Cd4SeSPo2 (Aem2)

This crystal was modelled from Cd2SPo (I-42d; itself a constructed crystal) by replacing 50% of the S by Se in an ordered pattern, then rearranging the Se and Po atoms into a pattern of space group Aem2.

Structure relaxed by HSE06 in our DFT code. Relaxed separately: r2SCAN (our DFT code) and the machine-learned potential PET-MAD-S 1.6.

Computing times, on virtual CPUs of a shared AMD EPYC server
Method | k-points | One run
HSE06 (our DFT code) | 3×3×3 | 2.4 min on 8 CPUs
r2SCAN (our DFT code) | 3×3×3 | 2.3 min on 2 CPUs
r2SCAN+D3(BJ)+SOC (our DFT code) | 3×3×3 | 2.2 min on 8 CPUs
HISS (our DFT code) | 2×2×2 | 2.1 min on 4 CPUs
PET-MAD-S 1.6 | n/a | under 1 s on 1 CPU
One run is the wall time to compute the 16-atom cell from scratch, at fixed geometry with those k-points, plus any analysis of its bands, orbitals and charges, which differs between methods.

The formation energy's elemental references include the S8 molecule. Spin-orbit coupling splits the 6p bands of Po by 2 eV or more, so the gaps, masses and densities of states of a method without it are rough.

The crystal is orthorhombic, Aem2 (No. 39), with a = 9.057 Å, b = 9.030 Å, c = 12.654 Å. Its sites are Se 4b (1/2, 0, 0.0009); Po 4a (0, 0, 0.4988), 4c (0.746, 1/4, 0.2493); S 4c (0.267, 1/4, 0.2501); Cd 8d (0.268, 0.022, 0.3721), 4c (0.484, 1/4, 0.1169), 4c (0.031, 1/4, 0.1397).

At 0 K, PBEsol in our DFT code finds no imaginary vibration at the zone centre.

Property | Method and value
Band gap (eV) | HSE06 gives 0.55, r2SCAN gives 0.25
Formation energy (eV/atom) | HSE06 gives −0.570, r2SCAN gives −0.552, PET-MAD-S 1.6 gives −0.559
Volume per atom (Å³) | HSE06 gives 32.34, r2SCAN gives 32.24, PET-MAD-S 1.6 gives 32.08
Bulk modulus (GPa) | PET-MAD-S 1.6 gives 43
Shear modulus (GPa) | PET-MAD-S 1.6 gives 13
Debye temperature from elasticity (K) | PET-MAD-S 1.6 gives 154

The hybrid HISS in our DFT code disagrees on the band gap, giving 0.86 eV. PBEsol in our DFT code disagrees on the formation energy, giving −0.370 eV/atom. r2SCAN-L in the program VASP has no result, as it failed a test of convergence.